Relaxed structures from a DFT study of one NO molecule in densified amorphous SiO2

They can include metastable forms, forms that only their symmetry keeps from distorting, and reference structures, such as a clean host or a free molecule. Many lattices were held, and may come from another functional. Learned potentials proposed many of the starting structures, and made any amorphous part.

A cell of the film with one added NO (1 N, 81 O and 40 Si atoms, net moment 1 μB), relaxed in r2SCAN+rVV10:
122
Lattice="11.391 0.0781 -0.3964 0.078 11.807 0.0343 -0.3978 0.0346 11.3801" pbc="T T T"
Si 10.928 3.842 -0.192
Si 6.994 1.06 -0.131
Si 2.34 4.939 0.127
O 3.013 8.895 0.1
Si 4.119 0.881 0.161
O 11.227 2.314 0.281
Si 6.59 4.019 0.274
O 7.71 5.196 0.272
O 7.322 2.574 0.352
Si 10.653 10.674 0.37
Si 4.416 9.605 0.525
O 0.859 10.333 0.691
O 3.994 11.162 0.658
O 2.313 6.32 0.973
O 9.86 9.409 0.981
O 2.919 3.81 1.106
O 7.146 11.761 1.093
O 10.441 4.618 1.162
O 10.185 0.121 1.276
O 4.362 1.758 1.504
O 5.548 4.115 1.512
Si 10.77 1.572 1.652
Si 4.201 3.309 1.931
O 5.03 8.981 1.887
O 8.775 7.412 2.21
O 9.658 2.488 2.403
O 6.303 6.643 2.425
Si 9.255 8.942 2.405
Si 2.32 6.78 2.532
Si 9.781 4.101 2.559
Si 7.129 11.304 2.643
O 1.279 8.025 2.663
O 8.345 4.811 2.763
O 8.002 9.922 2.811
Si 7.819 6.328 2.94
Si 5.26 7.785 2.948
O 0.62 1.317 3.057
O 3.793 7.15 3.085
O 5.601 11.174 3.204
O 2.978 0.328 3.393
O 7.752 0.711 3.424
O 3.896 3.56 3.491
O 1.986 5.503 3.479
O 10.461 8.92 3.508
O 0.961 10.567 3.747
O 10.706 4.426 3.846
Si 1.453 0.268 3.946
Si 0.691 8.969 3.865
Si 4.281 11.346 4.122
Si 2.882 4.475 4.376
O 5.877 8.255 4.392
O 7.876 6.583 4.534
O 3.612 9.935 4.602
Si 7.999 0.748 5.008
O 1.761 3.532 5.054
O 1.524 8.417 5.161
O 9.483 0.221 5.344
O 4.556 0.362 5.438
Si 6.843 7.432 5.435
O 1.412 0.695 5.513
Si 0.233 3.865 5.48
O 3.768 5.222 5.498
O 7.685 2.186 5.684
O 7.103 11.437 5.71
O 11.044 2.583 5.752
Si 2.793 9.199 5.798
O 5.985 6.402 6.317
O 10.012 7.092 6.339
O 5.756 3.768 6.441
O 7.723 8.4 6.406
O 10.054 9.719 6.542
O 0.322 5.043 6.59
Si 4.974 5.179 6.573
O 3.943 8.329 6.574
Si 5.763 11.768 6.555
Si 0.606 1.346 6.768
Si 9.932 11.304 6.783
O 2.114 10.177 6.915
Si 6.741 2.604 6.951
Si 9.256 8.378 6.957
Si 10.589 5.796 7.117
O 5.395 10.429 7.336
O 5.942 1.269 7.437
O 9.457 4.663 7.375
O -0.149 0.133 7.543
O 1.928 7.002 7.767
Si 4.714 9.047 7.812
O 8.814 11.592 7.924
O 1.414 2.061 7.995
O 4.402 5.316 8.078
O 7.597 3.096 8.227
O 3.08 0.204 8.421
Si 2.462 10.549 8.456
O 11.066 6.292 8.59
O 5.787 8.187 8.629
O 9.37 8.264 8.588
Si 8.585 4.278 8.678
O 3.695 2.901 8.755
N 2.354 7.216 8.832
O 3.581 9.471 8.882
Si 2.664 1.68 8.955
O 7.742 5.606 9.117
Si 4.07 4.367 9.332
Si 8.42 11.266 9.454
Si 10.39 7.414 9.555
O 7.407 10.028 9.566
O 1.314 10.342 9.571
O 9.465 3.827 9.965
Si 6.402 8.854 9.984
O 7.659 0.745 10.1
O 2.868 5.048 10.182
O 9.79 10.929 10.228
O 5.358 4.196 10.281
O 2.512 1.474 10.584
Si 7.908 6.3 10.585
O 0.155 8.219 10.625
O 5.086 1.03 10.659
O 9.488 6.697 10.707
O 7.079 7.654 10.792
Si 1.171 9.442 10.93
O 5.246 9.502 10.882
O 0.471 4.52 11.048

A cell of the film with one added NO (1 N, 81 O and 40 Si atoms, net moment 1 μB), relaxed in r2SCAN+rVV10:
122
Lattice="11.391 0.0781 -0.3964 0.078 11.807 0.0343 -0.3978 0.0346 11.3801" pbc="T T T"
Si 10.937 3.839 -0.204
Si 6.995 1.057 -0.128
Si 2.346 4.927 0.146
O 3.014 8.891 0.1
Si 4.12 0.886 0.153
O 11.238 2.312 0.275
Si 6.597 4.012 0.265
O 7.718 5.19 0.261
O 7.327 2.567 0.366
Si 10.647 10.667 0.364
Si 4.415 9.603 0.528
O 3.995 11.163 0.64
O 0.852 10.318 0.692
O 2.309 6.313 0.986
O 9.849 9.407 0.978
O 2.891 3.797 1.147
O 10.437 4.617 1.144
O 7.133 11.751 1.091
O 10.184 0.12 1.263
O 4.362 1.756 1.502
O 5.534 4.119 1.487
Si 10.771 1.57 1.643
Si 4.2 3.306 1.936
O 5.007 8.988 1.905
O 8.771 7.409 2.207
O 9.655 2.486 2.386
O 6.297 6.649 2.421
Si 9.247 8.94 2.403
Si 9.778 4.099 2.542
Si 2.316 6.773 2.544
Si 7.12 11.299 2.643
O 1.273 8.017 2.675
O 8.343 4.81 2.754
O 7.993 9.917 2.811
Si 7.813 6.326 2.935
Si 5.251 7.785 2.953
O 0.615 1.312 3.056
O 3.789 7.143 3.097
O 5.594 11.169 3.211
O 2.971 0.312 3.394
O 7.75 0.712 3.411
O 3.92 3.563 3.501
O 1.989 5.495 3.492
O 10.451 8.919 3.507
O 0.952 10.563 3.748
O 10.71 4.419 3.824
Si 1.446 0.263 3.948
Si 0.68 8.967 3.869
Si 4.274 11.339 4.131
Si 2.891 4.467 4.383
O 5.867 8.253 4.399
O 7.864 6.577 4.531
O 3.61 9.932 4.638
Si 7.998 0.757 4.994
O 1.765 3.517 5.046
O 1.506 8.423 5.173
O 9.482 0.236 5.339
O 4.557 0.374 5.432
Si 6.838 7.43 5.435
O 1.405 0.692 5.514
Si 0.235 3.861 5.459
O 3.764 5.213 5.516
O 7.671 2.194 5.667
O 11.04 2.587 5.742
O 7.108 11.442 5.693
Si 2.769 9.199 5.822
O 5.979 6.406 6.321
O 10.003 7.097 6.315
O 7.72 8.401 6.4
O 5.753 3.771 6.466
O 10.047 9.727 6.529
Si 5.769 11.767 6.54
O 0.319 5.051 6.557
Si 4.97 5.183 6.59
O 3.895 8.309 6.622
Si 0.599 1.352 6.767
Si 9.925 11.312 6.777
Si 6.742 2.6 6.95
Si 9.254 8.383 6.942
O 2.101 10.181 6.938
Si 10.588 5.8 7.085
O 5.408 10.407 7.286
O 5.95 1.259 7.435
O 9.463 4.665 7.36
O -0.159 0.142 7.545
Si 4.713 9.057 7.82
N 1.994 6.99 7.902
O 8.806 11.593 7.92
O 1.399 2.076 7.994
O 4.407 5.338 8.098
O 7.619 3.079 8.216
O 3.076 0.232 8.403
O 11.089 6.305 8.549
Si 2.472 10.571 8.468
O 5.778 8.184 8.634
O 9.375 8.262 8.573
O 3.689 2.917 8.738
Si 8.597 4.269 8.664
Si 2.658 1.701 8.947
O 3.624 9.538 8.904
O 2.318 7.324 8.971
O 7.749 5.594 9.104
Si 4.082 4.369 9.339
Si 8.416 11.263 9.45
Si 10.403 7.412 9.531
O 7.397 10.03 9.558
O 1.327 10.364 9.585
O 9.482 3.82 9.948
Si 6.407 8.846 9.987
O 7.664 0.742 10.106
O 2.905 5.027 10.231
O 9.787 10.916 10.22
O 5.389 4.171 10.257
O 2.517 1.489 10.577
Si 7.923 6.288 10.57
O 0.169 8.215 10.601
O 5.089 1.036 10.654
O 9.507 6.682 10.679
O 7.106 7.649 10.777
Si 1.176 9.443 10.927
O 5.262 9.476 10.911
O 0.48 4.52 11.039

A cell of the film with one added NO (1 N, 81 O and 40 Si atoms, net moment 1 μB), relaxed in r2SCAN+rVV10:
122
Lattice="11.391 0.0781 -0.3964 0.078 11.807 0.0343 -0.3978 0.0346 11.3801" pbc="T T T"
Si 7.017 1.061 -0.159
Si 10.948 3.987 -0.108
Si 4.146 0.888 0.141
Si 2.378 5.023 0.124
O 3.005 8.928 0.118
Si 6.611 4.035 0.232
O 7.73 5.218 0.243
O 7.353 2.591 0.271
O 11.324 2.494 0.402
Si 10.632 10.704 0.357
Si 4.425 9.605 0.529
O 4.035 11.17 0.64
O 0.841 10.379 0.688
O 2.969 3.845 1.041
O 2.402 6.377 1.011
O 10.162 0.237 1.138
O 9.876 9.47 1.058
O 7.137 11.792 1.099
O 10.425 4.747 1.234
O 4.374 1.765 1.484
O 5.593 4.104 1.493
Si 10.764 1.638 1.653
Si 4.227 3.321 1.889
O 5.016 8.985 1.903
O 8.71 7.45 2.177
O 9.639 2.54 2.401
Si 9.219 8.963 2.437
O 6.248 6.649 2.462
Si 9.757 4.151 2.597
Si 2.321 6.802 2.573
Si 7.095 11.33 2.648
O 1.228 8.001 2.696
O 8.309 4.838 2.777
O 7.977 9.957 2.835
Si 7.783 6.357 2.935
Si 5.234 7.815 2.993
O 0.574 1.287 3.076
O 3.757 7.221 3.187
O 5.571 11.171 3.209
O 2.954 0.276 3.355
O 7.691 0.745 3.441
O 3.905 3.558 3.447
O 1.996 5.492 3.474
O 10.405 8.884 3.559
O 0.907 10.539 3.729
Si 1.433 0.227 3.917
O 10.678 4.444 3.893
Si 0.632 8.947 3.89
Si 4.252 11.33 4.132
Si 2.893 4.449 4.352
O 5.877 8.291 4.424
O 7.886 6.632 4.522
O 3.585 9.921 4.638
Si 7.958 0.732 5.023
O 1.763 3.5 5.006
O 1.461 8.423 5.199
O 9.444 0.177 5.301
O 4.527 0.362 5.441
Si 6.845 7.443 5.444
O 1.44 0.661 5.476
Si 0.252 3.85 5.477
O 3.785 5.168 5.484
O 7.679 2.16 5.731
O 11.066 2.558 5.734
O 7.063 11.417 5.722
Si 2.747 9.184 5.822
O 5.987 6.383 6.288
O 10.002 7.025 6.33
O 7.73 8.381 6.436
O 5.764 3.751 6.521
O 10.078 9.663 6.472
O 0.392 5.027 6.588
Si 4.976 5.166 6.575
O 3.839 8.246 6.604
Si 5.718 11.735 6.568
Si 0.63 1.307 6.721
Si 9.933 11.245 6.718
Si 9.278 8.337 6.935
O 2.116 10.194 6.937
Si 6.747 2.573 7.006
Si 10.669 5.781 7.126
O 5.312 10.366 7.292
O -0.141 0.074 7.447
O 5.933 1.228 7.467
O 9.583 4.623 7.464
Si 4.646 8.981 7.813
O 1.477 1.997 7.926
O 8.834 11.509 7.884
O 4.371 5.366 8.059
O 7.645 3.07 8.257
O 3.149 0.182 8.452
Si 2.481 10.546 8.478
O 5.735 8.128 8.618
O 9.422 8.26 8.564
Si 8.632 4.256 8.712
O 3.669 2.951 8.76
Si 2.702 1.673 8.938
O -0.166 6.299 8.929
O 3.535 9.404 8.905
N 10.366 1.652 8.995
O 7.77 5.594 9.086
Si 4.045 4.427 9.321
Si 8.4 11.206 9.409
Si 10.464 7.429 9.522
O 7.33 10.015 9.458
O 1.32 10.4 9.59
Si 6.381 8.824 9.945
O -0.161 1.139 10.041
O 7.671 0.69 10.081
O 9.473 3.878 10.059
O 2.863 5.159 10.156
O 9.727 10.786 10.213
O 5.343 4.246 10.263
Si 7.952 6.304 10.545
O 5.109 1.04 10.632
O 2.545 1.484 10.569
O 9.544 6.682 10.646
O 0.204 8.238 10.623
O 7.142 7.669 10.739
Si 1.175 9.491 10.943
O 5.249 9.45 10.888
O 0.47 4.674 11.099

A cell of the film with one added NO (1 N, 81 O and 40 Si atoms, net moment 1 μB), relaxed in r2SCAN+rVV10:
122
Lattice="11.391 0.0781 -0.3964 0.078 11.807 0.0343 -0.3978 0.0346 11.3801" pbc="T T T"
Si 7.023 1.054 -0.158
Si 10.952 3.999 -0.12
Si 4.154 0.89 0.143
Si 2.386 5.027 0.131
O 3.007 8.927 0.117
Si 6.615 4.027 0.226
O 7.733 5.211 0.232
O 7.359 2.584 0.271
O 11.324 2.492 0.371
Si 10.63 10.698 0.351
Si 4.425 9.606 0.53
O 4.034 11.171 0.639
O 0.838 10.363 0.691
O 2.969 3.844 1.047
O 2.409 6.378 1.02
O 10.164 0.237 1.122
O 9.868 9.472 1.061
O 7.139 11.787 1.101
O 10.442 4.748 1.232
O 4.383 1.765 1.487
O 5.596 4.105 1.486
Si 10.769 1.639 1.633
Si 4.232 3.322 1.89
O 5.014 8.987 1.905
O 8.708 7.451 2.182
O 9.645 2.542 2.379
Si 9.216 8.965 2.44
O 6.247 6.648 2.462
Si 9.762 4.151 2.589
Si 2.324 6.804 2.582
O 1.23 8.002 2.7
Si 7.095 11.331 2.652
O 8.314 4.839 2.767
O 7.974 9.957 2.843
Si 7.782 6.355 2.934
Si 5.235 7.816 2.994
O 0.579 1.29 3.057
O 3.758 7.224 3.197
O 5.57 11.175 3.211
O 2.954 0.281 3.356
O 7.694 0.747 3.441
O 3.912 3.561 3.449
O 1.999 5.493 3.482
O 10.404 8.888 3.559
O 0.905 10.545 3.726
Si 1.431 0.234 3.912
O 10.677 4.438 3.89
Si 0.631 8.952 3.89
Si 4.251 11.335 4.134
Si 2.895 4.446 4.355
O 5.882 8.295 4.423
O 7.882 6.622 4.524
O 3.584 9.927 4.639
Si 7.959 0.733 5.024
O 1.763 3.494 5.002
O 1.457 8.431 5.201
O 9.445 0.18 5.303
O 4.526 0.367 5.443
Si 6.846 7.442 5.443
O 1.434 0.669 5.47
Si 0.252 3.846 5.474
O 3.785 5.159 5.492
O 7.679 2.163 5.73
O 11.061 2.559 5.735
O 7.063 11.419 5.722
Si 2.744 9.191 5.823
O 5.981 6.389 6.288
O 10.007 7.027 6.322
O 7.733 8.38 6.432
O 5.774 3.758 6.533
O 10.078 9.665 6.468
O 0.394 5.026 6.582
Si 4.977 5.168 6.581
O 3.833 8.251 6.605
Si 5.718 11.739 6.569
Si 0.625 1.307 6.722
Si 9.936 11.246 6.72
Si 9.282 8.337 6.929
O 2.114 10.201 6.937
Si 6.753 2.574 7.01
Si 10.671 5.782 7.118
O 5.311 10.37 7.292
O -0.136 0.069 7.447
O 5.935 1.231 7.468
O 9.583 4.625 7.455
Si 4.641 8.987 7.813
O 1.456 2.004 7.936
O 8.836 11.51 7.885
O 4.373 5.371 8.064
O 7.66 3.063 8.259
O 3.134 0.192 8.456
Si 2.474 10.552 8.479
O 5.725 8.127 8.617
O 9.427 8.259 8.557
Si 8.632 4.265 8.706
O 3.653 2.958 8.754
Si 2.687 1.681 8.945
O -0.166 6.296 8.922
O 3.533 9.415 8.906
O 10.332 1.623 9.083
O 7.762 5.601 9.071
Si 4.047 4.427 9.323
O 7.324 10.007 9.448
Si 8.397 11.193 9.405
Si 10.466 7.426 9.515
O 1.313 10.397 9.591
Si 6.375 8.819 9.943
O 7.678 0.679 10.083
N -0.181 1.089 10.098
O 9.47 3.912 10.057
O 2.878 5.167 10.168
O 9.721 10.758 10.208
O 5.35 4.227 10.255
Si 7.949 6.301 10.535
O 5.115 1.035 10.632
O 2.554 1.497 10.578
O 9.54 6.684 10.639
O 0.21 8.227 10.619
O 7.136 7.664 10.736
O 5.249 9.449 10.89
Si 1.175 9.483 10.943
O 0.48 4.681 11.095

A cell of the film with one added NO (1 N, 81 O and 40 Si atoms, net moment 1 μB), relaxed in r2SCAN+rVV10:
122
Lattice="11.391 0.0781 -0.3964 0.078 11.807 0.0343 -0.3978 0.0346 11.3801" pbc="T T T"
Si 10.976 3.869 -0.2
Si 6.979 1.088 -0.127
Si 4.114 0.857 0.135
Si 2.319 4.989 0.063
O 3.019 8.893 0.12
Si 6.549 4.08 0.183
O 7.704 5.226 0.226
O 11.307 2.348 0.277
O 7.256 2.625 0.309
Si 10.664 10.703 0.369
Si 4.43 9.591 0.544
O 0.871 10.367 0.703
O 4.013 11.147 0.668
O 2.858 3.781 0.967
O 2.265 6.318 0.986
O 9.877 9.45 1.001
O 7.13 11.835 1.139
O 10.196 0.17 1.244
O 10.559 4.659 1.169
O 5.439 4.196 1.361
O 4.34 1.767 1.451
Si 10.806 1.606 1.632
Si 4.142 3.324 1.815
O 5.03 8.983 1.92
O 8.766 7.468 2.183
O 9.684 2.533 2.355
O 6.312 6.645 2.414
Si 9.254 8.986 2.414
Si 9.845 4.142 2.537
Si 2.292 6.793 2.536
O 8.426 4.88 2.686
O 1.275 8.055 2.669
Si 7.125 11.343 2.677
O 8.002 9.962 2.82
Si 7.841 6.363 2.91
Si 5.253 7.764 2.956
O 0.635 1.329 3.059
O 3.786 7.123 3.061
O 5.605 11.184 3.246
O 2.991 0.318 3.42
O 3.759 3.577 3.354
O 7.768 0.721 3.488
O 1.929 5.547 3.514
O 10.449 8.94 3.527
N 6.067 2.768 3.709
O 0.958 10.578 3.75
O 10.717 4.429 3.864
Si 0.678 8.985 3.876
Si 1.459 0.274 3.951
O 6.504 3.806 4.001
Si 4.284 11.34 4.168
Si 2.849 4.482 4.335
O 5.853 8.209 4.417
O 7.901 6.595 4.507
O 3.621 9.922 4.655
Si 8 0.711 5.078
O 1.769 3.527 5.057
O 1.495 8.425 5.178
O 9.49 0.178 5.361
O 3.85 5.157 5.402
Si 6.853 7.394 5.435
O 4.557 0.357 5.485
O 1.406 0.694 5.517
Si 0.246 3.865 5.492
O 7.72 2.124 5.818
O 11.047 2.587 5.765
Si 2.771 9.181 5.829
O 7.093 11.395 5.755
O 6.03 6.323 6.304
O 9.991 7.06 6.339
O 7.715 8.368 6.417
O 5.72 3.696 6.596
O 0.369 5.061 6.582
Si 4.974 5.137 6.56
O 3.859 8.243 6.624
O 10.053 9.695 6.567
Si 5.749 11.718 6.603
Si 0.601 1.337 6.772
Si 9.945 11.28 6.807
O 2.112 10.177 6.939
Si 9.249 8.351 6.965
Si 6.744 2.543 7.058
Si 10.65 5.807 7.127
O 5.341 10.352 7.317
O 5.953 1.193 7.524
O 9.566 4.643 7.454
O -0.14 0.119 7.552
Si 4.663 8.977 7.837
O 8.827 11.604 7.938
O 1.416 2.046 7.991
O 4.284 5.369 8
O 7.637 3.074 8.288
O 3.114 0.204 8.409
Si 2.479 10.55 8.475
O 5.764 8.147 8.65
O 9.377 8.245 8.596
Si 8.621 4.269 8.706
O 3.64 2.947 8.799
O -0.177 6.32 8.927
O 3.549 9.425 8.914
Si 2.665 1.675 8.952
O 7.781 5.619 9.084
Si 4.024 4.445 9.289
Si 10.45 7.43 9.536
O 7.371 10.055 9.522
Si 8.414 11.273 9.462
O 1.337 10.395 9.604
O 9.448 3.823 10.026
Si 6.411 8.853 9.974
O 7.676 0.748 10.14
O 5.374 4.285 10.159
O 2.88 5.197 10.157
O 9.783 10.908 10.225
O 5.084 1.002 10.633
O 2.495 1.421 10.567
Si 7.955 6.314 10.55
O 0.19 8.251 10.623
O 9.552 6.666 10.666
O 7.169 7.692 10.761
O 0.462 4.57 10.942
Si 1.192 9.478 10.949
O 5.262 9.468 10.907

A cell of the film with one added NO (1 N, 81 O and 40 Si atoms, net moment 1 μB), relaxed in r2SCAN+rVV10:
122
Lattice="11.391 0.0781 -0.3964 0.078 11.807 0.0343 -0.3978 0.0346 11.3801" pbc="T T T"
Si 10.949 3.86 -0.197
Si 6.984 1.092 -0.112
Si 4.12 0.873 0.148
Si 2.309 4.975 0.065
O 3.018 8.902 0.12
Si 6.548 4.082 0.194
O 7.699 5.232 0.231
O 11.275 2.339 0.283
O 7.256 2.627 0.339
Si 10.663 10.697 0.373
Si 4.426 9.603 0.545
O 0.87 10.369 0.705
O 4.012 11.161 0.671
O 2.848 3.782 0.99
O 2.262 6.317 0.972
O 9.882 9.433 0.988
O 7.136 11.819 1.136
O 10.513 4.646 1.17
O 10.19 0.153 1.262
O 5.433 4.213 1.366
O 4.353 1.782 1.468
Si 10.792 1.595 1.644
Si 4.14 3.34 1.833
O 5.017 8.995 1.923
O 8.808 7.422 2.161
O 9.67 2.515 2.376
O 6.325 6.675 2.395
Si 9.261 8.952 2.395
Si 9.818 4.126 2.546
Si 2.294 6.792 2.523
O 8.385 4.853 2.703
O 1.284 8.06 2.661
Si 7.132 11.301 2.667
O 7.982 9.899 2.786
Si 7.842 6.364 2.903
O 3.792 7.112 3.045
Si 5.251 7.771 2.95
O 0.632 1.325 3.06
O 5.61 11.174 3.241
O 2.992 0.313 3.419
O 3.779 3.593 3.375
O 7.808 0.644 3.484
O 1.924 5.549 3.502
O 10.452 8.932 3.515
O 6.297 2.867 3.59
O 0.958 10.577 3.755
O 10.693 4.428 3.869
Si 0.681 8.983 3.871
Si 1.46 0.273 3.953
N 6.535 3.906 4.06
Si 4.289 11.336 4.162
Si 2.843 4.491 4.334
O 5.842 8.208 4.418
O 7.914 6.629 4.494
O 3.623 9.923 4.66
O 1.756 3.531 5.042
Si 8.007 0.684 5.073
O 1.498 8.421 5.174
O 9.502 0.184 5.38
O 3.812 5.181 5.423
Si 6.851 7.399 5.43
O 4.577 0.365 5.468
O 1.41 0.697 5.519
Si 0.237 3.867 5.49
O 7.698 2.103 5.792
O 11.048 2.588 5.771
Si 2.771 9.178 5.83
O 7.102 11.374 5.766
O 6.034 6.315 6.291
O 9.991 7.069 6.342
O 7.709 8.369 6.423
O 5.704 3.686 6.539
Si 4.967 5.138 6.549
O 0.362 5.065 6.577
O 3.858 8.24 6.627
O 10.049 9.701 6.585
Si 5.753 11.714 6.6
Si 0.607 1.34 6.776
Si 9.953 11.287 6.824
O 2.109 10.175 6.939
Si 6.733 2.542 7.032
Si 9.243 8.355 6.972
Si 10.646 5.812 7.126
O 5.324 10.357 7.317
O 5.949 1.193 7.518
O 9.556 4.653 7.451
O -0.127 0.121 7.564
Si 4.658 8.978 7.84
O 1.426 2.051 7.993
O 4.312 5.357 8.008
O 8.833 11.622 7.95
O 7.616 3.095 8.258
O 3.11 0.198 8.42
Si 2.473 10.546 8.477
O 9.369 8.242 8.603
Si 8.607 4.277 8.699
O 5.767 8.156 8.653
O 3.662 2.933 8.784
O -0.179 6.32 8.929
O 3.541 9.418 8.917
Si 2.673 1.674 8.954
O 7.771 5.625 9.088
Si 4.031 4.429 9.29
Si 10.447 7.428 9.54
O 7.367 10.071 9.526
Si 8.413 11.288 9.47
O 1.328 10.393 9.603
O 9.431 3.816 10.017
Si 6.411 8.864 9.977
O 7.68 0.766 10.148
O 5.375 4.271 10.168
O 2.869 5.16 10.153
O 9.782 10.916 10.232
O 5.09 1.014 10.646
O 2.506 1.441 10.574
Si 7.951 6.32 10.554
O 0.186 8.25 10.626
O 9.55 6.661 10.668
O 7.171 7.703 10.764
O 5.26 9.476 10.909
O 0.445 4.557 10.96
Si 1.188 9.478 10.95

A cell of the film with one added NO (1 N, 81 O and 40 Si atoms, net moment 1 μB), relaxed in r2SCAN+rVV10:
122
Lattice="11.391 0.0781 -0.3964 0.078 11.807 0.0343 -0.3978 0.0346 11.3801" pbc="T T T"
Si 10.866 3.808 -0.18
Si 7.015 1.096 -0.121
Si 2.285 4.886 0.092
O 3.032 8.93 0.141
Si 4.144 0.904 0.151
O 7.669 5.258 0.232
N 4.727 6.671 0.247
O 11.159 2.278 0.289
O 7.336 2.617 0.346
Si 6.577 4.049 0.251
Si 10.644 10.67 0.389
Si 4.455 9.635 0.539
O 0.855 10.351 0.727
O 4.02 11.188 0.652
O 2.242 6.294 0.92
O 9.858 9.389 0.972
O 2.919 3.814 1.101
O 7.148 11.792 1.103
O 10.399 4.594 1.173
O 10.153 0.095 1.317
O 4.376 1.774 1.497
O 5.56 4.126 1.513
Si 10.739 1.55 1.677
Si 4.21 3.324 1.92
O 5.069 9.034 1.914
O 8.781 7.398 2.212
O 9.645 2.47 2.446
O 6.307 6.659 2.435
Si 9.25 8.933 2.399
Si 2.301 6.774 2.482
Si 9.757 4.086 2.58
O 1.258 8.014 2.645
Si 7.124 11.301 2.643
O 8.32 4.801 2.761
O 7.993 9.912 2.794
Si 7.817 6.325 2.947
Si 5.252 7.798 2.943
O 0.619 1.302 3.046
O 3.776 7.17 3.012
O 5.602 11.175 3.221
O 2.981 0.304 3.382
O 7.746 0.693 3.44
O 1.988 5.501 3.439
O 3.905 3.568 3.48
O 10.453 8.921 3.505
O 0.965 10.553 3.742
Si 1.457 0.254 3.933
O 10.687 4.43 3.859
Si 0.684 8.958 3.856
Si 4.281 11.342 4.138
Si 2.882 4.484 4.348
O 5.848 8.231 4.412
O 7.871 6.577 4.541
O 3.617 9.937 4.654
Si 7.979 0.737 5.023
O 1.763 3.535 5.022
O 1.512 8.406 5.156
O 9.475 0.242 5.35
O 4.563 0.39 5.432
Si 6.833 7.417 5.447
O 1.422 0.688 5.496
Si 0.244 3.875 5.474
O 3.759 5.248 5.466
O 7.642 2.182 5.671
O 7.099 11.419 5.745
O 11.068 2.595 5.762
Si 2.772 9.179 5.821
O 5.983 6.382 6.334
O 10.027 7.099 6.335
O 5.701 3.751 6.439
O 7.724 8.381 6.413
O 10.028 9.736 6.547
O 0.366 5.07 6.565
Si 4.942 5.177 6.566
O 3.88 8.263 6.612
Si 5.742 11.759 6.566
Si 0.627 1.341 6.756
Si 9.938 11.323 6.783
Si 6.708 2.602 6.943
O 2.095 10.155 6.942
Si 9.258 8.377 6.958
Si 10.661 5.829 7.119
O 5.305 10.414 7.304
O 9.546 4.694 7.441
O -0.128 0.126 7.524
O 5.941 1.254 7.456
Si 4.679 9.014 7.819
O 8.85 11.66 7.937
O 1.452 2.035 7.978
O 4.339 5.316 8.06
O 7.595 3.134 8.179
O 3.11 0.161 8.439
Si 2.467 10.515 8.482
O 5.83 8.23 8.605
O 9.403 8.26 8.589
O 3.742 2.857 8.701
Si 8.583 4.296 8.671
Si 2.701 1.652 8.935
O -0.164 6.312 8.934
O 3.547 9.393 8.909
O 7.736 5.63 9.089
Si 4.027 4.337 9.3
Si 10.457 7.427 9.537
O 7.408 10.102 9.517
Si 8.446 11.321 9.457
O 1.326 10.374 9.613
O 9.395 3.809 9.988
Si 6.437 8.911 9.959
O 7.701 0.794 10.125
O 2.75 4.932 10.106
O 9.798 10.94 10.243
O 5.305 4.185 10.276
Si 7.939 6.333 10.548
O 4.478 6.892 10.487
O 2.541 1.491 10.568
O 0.197 8.238 10.643
O 5.114 1.054 10.653
O 9.543 6.656 10.65
O 7.182 7.733 10.747
O 5.286 9.541 10.888
Si 1.189 9.475 10.971
O 0.41 4.465 11.051
